Relaxed structures from a DFT study of SiH4 adsorbed on bare anatase TiO2(101)

They can include metastable forms and reference structures, such as a clean host or a free molecule. Learned potentials proposed many of the starting structures, and made any amorphous part.

A slab (H4O96SiTi48), relaxed in r2SCAN+rVV10 with the first 36 atoms held:
149
Lattice="11.3252 0 0 0 10.2475 0 0 0 30" pbc="T T F"
O 3.773 1.525 5
O 7.548 1.525 5
O 11.323 1.525 5
O 1.885 6.649 5
O 5.661 6.649 5
O 9.436 6.649 5
O 1.886 3.627 5.66
O 5.661 3.627 5.66
O 9.436 3.627 5.66
O 3.773 8.751 5.66
O 7.548 8.751 5.66
O 11.323 8.751 5.66
Ti 3.774 3.12 5.878
Ti 7.549 3.12 5.878
Ti 11.324 3.12 5.878
Ti 1.886 8.243 5.878
Ti 5.661 8.243 5.878
Ti 9.436 8.243 5.878
Ti 3.773 0.345 6.408
Ti 7.548 0.345 6.408
Ti 11.323 0.345 6.408
O 3.773 5.083 6.402
O 7.548 5.083 6.402
O 11.323 5.083 6.402
Ti 1.885 5.469 6.408
Ti 5.66 5.469 6.408
Ti 9.435 5.469 6.408
O 1.886 10.207 6.402
O 5.661 10.207 6.402
O 9.436 10.207 6.402
O 3.773 2.171 7.378
O 7.549 2.171 7.378
O 11.324 2.171 7.378
O 1.886 7.295 7.378
O 5.661 7.295 7.378
O 9.436 7.295 7.378
O 1.886 5.038 8.453
O 5.66 5.039 8.451
O 9.436 5.04 8.451
O 3.773 10.164 8.451
O 7.548 10.164 8.45
O 11.323 10.164 8.451
Ti 3.773 1.669 9.321
Ti 7.549 1.669 9.321
Ti 11.324 1.669 9.321
Ti 1.886 6.789 9.321
Ti 5.661 6.792 9.322
Ti 9.436 6.792 9.322
O 1.886 2.069 9.371
O 5.661 2.07 9.37
O 9.436 2.069 9.37
O 3.773 7.192 9.371
O 7.548 7.192 9.37
O 11.324 7.192 9.371
O 3.773 3.564 9.945
O 7.548 3.564 9.945
O 11.324 3.564 9.945
O 1.886 8.688 9.941
O 5.661 8.688 9.941
O 9.436 8.688 9.942
Ti 1.886 3.949 9.997
Ti 5.661 3.951 9.991
Ti 9.436 3.951 9.991
Ti -0.001 9.074 9.99
Ti 3.772 9.073 9.989
Ti 7.548 9.074 9.989
O 0 0.608 10.845
O 3.773 0.608 10.844
O 7.548 0.608 10.843
O 1.885 5.729 10.846
O 5.661 5.731 10.844
O 9.436 5.731 10.844
O 1.886 3.521 11.968
O 5.659 3.526 11.961
O 9.439 3.526 11.961
O -0.001 8.65 11.958
O 7.548 8.65 11.958
O 3.772 8.65 11.956
Ti -0.001 0.186 12.812
Ti 3.773 0.187 12.81
Ti 7.549 0.185 12.811
Ti 1.885 5.302 12.814
Ti 5.661 5.308 12.814
Ti 9.436 5.308 12.814
O 1.886 0.572 12.864
O 5.661 0.573 12.859
O 9.436 0.573 12.859
O 3.773 5.693 12.86
O 7.548 5.694 12.861
O 11.324 5.693 12.861
O 3.774 2.063 13.444
O 7.548 2.066 13.433
O 11.324 2.063 13.447
O 1.886 7.188 13.433
O 5.661 7.189 13.433
O 9.436 7.189 13.434
Ti 1.886 2.462 13.505
Ti 5.661 2.467 13.484
Ti 9.436 2.466 13.484
Ti 0 7.589 13.48
Ti 3.772 7.588 13.477
Ti 7.548 7.59 13.481
O 3.775 9.342 14.347
O 7.549 9.344 14.349
O 11.322 9.342 14.348
O 1.886 4.22 14.357
O 5.66 4.221 14.353
O 9.435 4.221 14.353
O 5.67 1.971 15.43
O 9.426 1.971 15.43
O 3.774 7.092 15.424
O 7.549 7.091 15.43
O 11.323 7.094 15.428
O 1.889 1.966 15.453
Ti 1.884 3.796 16.397
Ti 5.659 3.799 16.396
Ti 9.436 3.8 16.396
O 3.773 4.189 16.393
O 7.548 4.189 16.394
O 11.322 4.192 16.39
Ti 0 8.927 16.386
Ti 3.773 8.926 16.38
Ti 7.549 8.919 16.393
O 1.887 9.322 16.38
O 5.663 9.311 16.382
O 9.435 9.311 16.385
Ti 5.668 1.02 16.928
Ti 9.432 1.022 16.928
Ti -0.001 6.15 16.929
Ti 3.771 6.148 16.926
Ti 7.548 6.144 16.93
Ti 1.883 1.019 16.976
O 11.315 0.521 17.142
O 3.785 0.518 17.152
O 7.549 0.512 17.161
O 1.885 5.646 17.153
O 5.659 5.642 17.155
O 9.436 5.643 17.156
O 1.877 2.643 17.817
O 5.659 2.62 17.805
O 9.438 2.622 17.804
O 7.547 7.745 17.804
O 0.005 7.753 17.8
O 3.768 7.752 17.795
H 1.829 0.088 19.066
H 3.447 1.598 20.059
H 3.831 9.436 20.055
Si 2.824 0.263 20.171
H 2.059 0.141 21.433

A slab (H4O96SiTi48), relaxed in r2SCAN+rVV10 with the first 36 atoms held:
149
Lattice="11.3252 0 0 0 10.2475 0 0 0 30" pbc="T T F"
O 3.773 1.525 5
O 7.548 1.525 5
O 11.323 1.525 5
O 1.885 6.649 5
O 5.661 6.649 5
O 9.436 6.649 5
O 1.886 3.627 5.66
O 5.661 3.627 5.66
O 9.436 3.627 5.66
O 3.773 8.751 5.66
O 7.548 8.751 5.66
O 11.323 8.751 5.66
Ti 3.774 3.12 5.878
Ti 7.549 3.12 5.878
Ti 11.324 3.12 5.878
Ti 1.886 8.243 5.878
Ti 5.661 8.243 5.878
Ti 9.436 8.243 5.878
Ti 3.773 0.345 6.408
Ti 7.548 0.345 6.408
Ti 11.323 0.345 6.408
O 3.773 5.083 6.402
O 7.548 5.083 6.402
O 11.323 5.083 6.402
Ti 1.885 5.469 6.408
Ti 5.66 5.469 6.408
Ti 9.435 5.469 6.408
O 1.886 10.207 6.402
O 5.661 10.207 6.402
O 9.436 10.207 6.402
O 3.773 2.171 7.378
O 7.549 2.171 7.378
O 11.324 2.171 7.378
O 1.886 7.295 7.378
O 5.661 7.295 7.378
O 9.436 7.295 7.378
O 1.886 5.038 8.454
O 5.66 5.039 8.451
O 9.436 5.039 8.451
O 3.773 10.165 8.451
O 7.549 10.164 8.45
O 11.323 10.164 8.451
Ti 3.773 1.67 9.321
Ti 7.549 1.67 9.321
Ti 11.324 1.669 9.321
Ti 1.885 6.788 9.322
Ti 5.661 6.792 9.322
Ti 9.436 6.792 9.322
O 1.886 2.069 9.371
O 5.661 2.07 9.37
O 9.436 2.07 9.371
O 3.773 7.191 9.371
O 7.549 7.192 9.37
O 11.324 7.191 9.371
O 3.773 3.564 9.946
O 7.548 3.564 9.945
O 11.324 3.564 9.946
O 1.886 8.688 9.94
O 5.661 8.688 9.941
O 9.436 8.688 9.941
Ti 1.886 3.949 9.998
Ti 5.661 3.951 9.991
Ti 9.436 3.951 9.992
Ti -0.001 9.073 9.989
Ti 3.772 9.072 9.988
Ti 7.548 9.074 9.989
O 0 0.608 10.845
O 3.772 0.609 10.844
O 7.548 0.608 10.843
O 1.885 5.729 10.847
O 5.662 5.731 10.844
O 9.436 5.732 10.845
O 1.886 3.522 11.97
O 5.659 3.526 11.961
O 9.438 3.526 11.961
O 0 8.65 11.957
O 3.772 8.65 11.955
O 7.549 8.65 11.958
Ti 3.773 0.188 12.807
Ti 7.549 0.186 12.811
Ti 11.324 0.187 12.81
Ti 1.885 5.301 12.818
Ti 5.662 5.308 12.815
Ti 9.436 5.308 12.815
O 1.886 0.572 12.867
O 5.66 0.574 12.859
O 9.436 0.574 12.859
O 3.773 5.693 12.859
O 7.549 5.694 12.861
O 11.324 5.693 12.861
O 3.773 2.063 13.448
O 7.548 2.067 13.432
O 11.323 2.063 13.445
O 1.886 7.188 13.434
O 5.661 7.189 13.432
O 9.436 7.189 13.433
Ti 1.885 2.464 13.506
Ti 5.661 2.467 13.485
Ti 9.436 2.467 13.485
Ti -0.001 7.588 13.479
Ti 3.772 7.586 13.475
Ti 7.548 7.591 13.481
O 3.778 9.34 14.343
O 7.548 9.344 14.348
O 11.318 9.341 14.346
O 1.886 4.221 14.36
O 5.659 4.223 14.354
O 9.437 4.222 14.354
O 5.676 1.974 15.43
O 9.425 1.972 15.43
O 3.776 7.09 15.424
O 7.547 7.091 15.43
O 11.323 7.091 15.427
O 1.881 1.971 15.455
Ti 1.886 3.792 16.406
Ti 5.658 3.801 16.398
Ti 9.437 3.8 16.398
O -0.001 4.189 16.399
O 3.772 4.192 16.395
O 7.547 4.19 16.396
Ti 3.772 8.931 16.369
Ti 7.549 8.919 16.393
Ti 11.324 8.928 16.382
O 1.885 9.32 16.367
O 5.663 9.31 16.382
O 9.433 9.311 16.382
Ti 5.666 1.021 16.926
Ti 9.431 1.021 16.928
Ti 7.548 6.145 16.931
Ti 0.001 6.15 16.93
Ti 3.77 6.154 16.93
Ti 1.885 1.016 16.971
O 3.783 0.522 17.123
O 11.313 0.52 17.139
O 7.548 0.512 17.161
O 1.886 5.646 17.159
O 5.658 5.645 17.158
O 9.437 5.644 17.155
O 1.891 2.63 17.825
O 5.655 2.621 17.805
O 9.436 2.621 17.805
O 7.548 7.746 17.805
O 0.006 7.755 17.799
O 3.758 7.763 17.796
H 1.775 10.211 19.021
H 3.961 9.91 20.014
Si 2.512 9.705 20.216
H 2.178 8.278 20.39
H 2.035 0.254 21.369
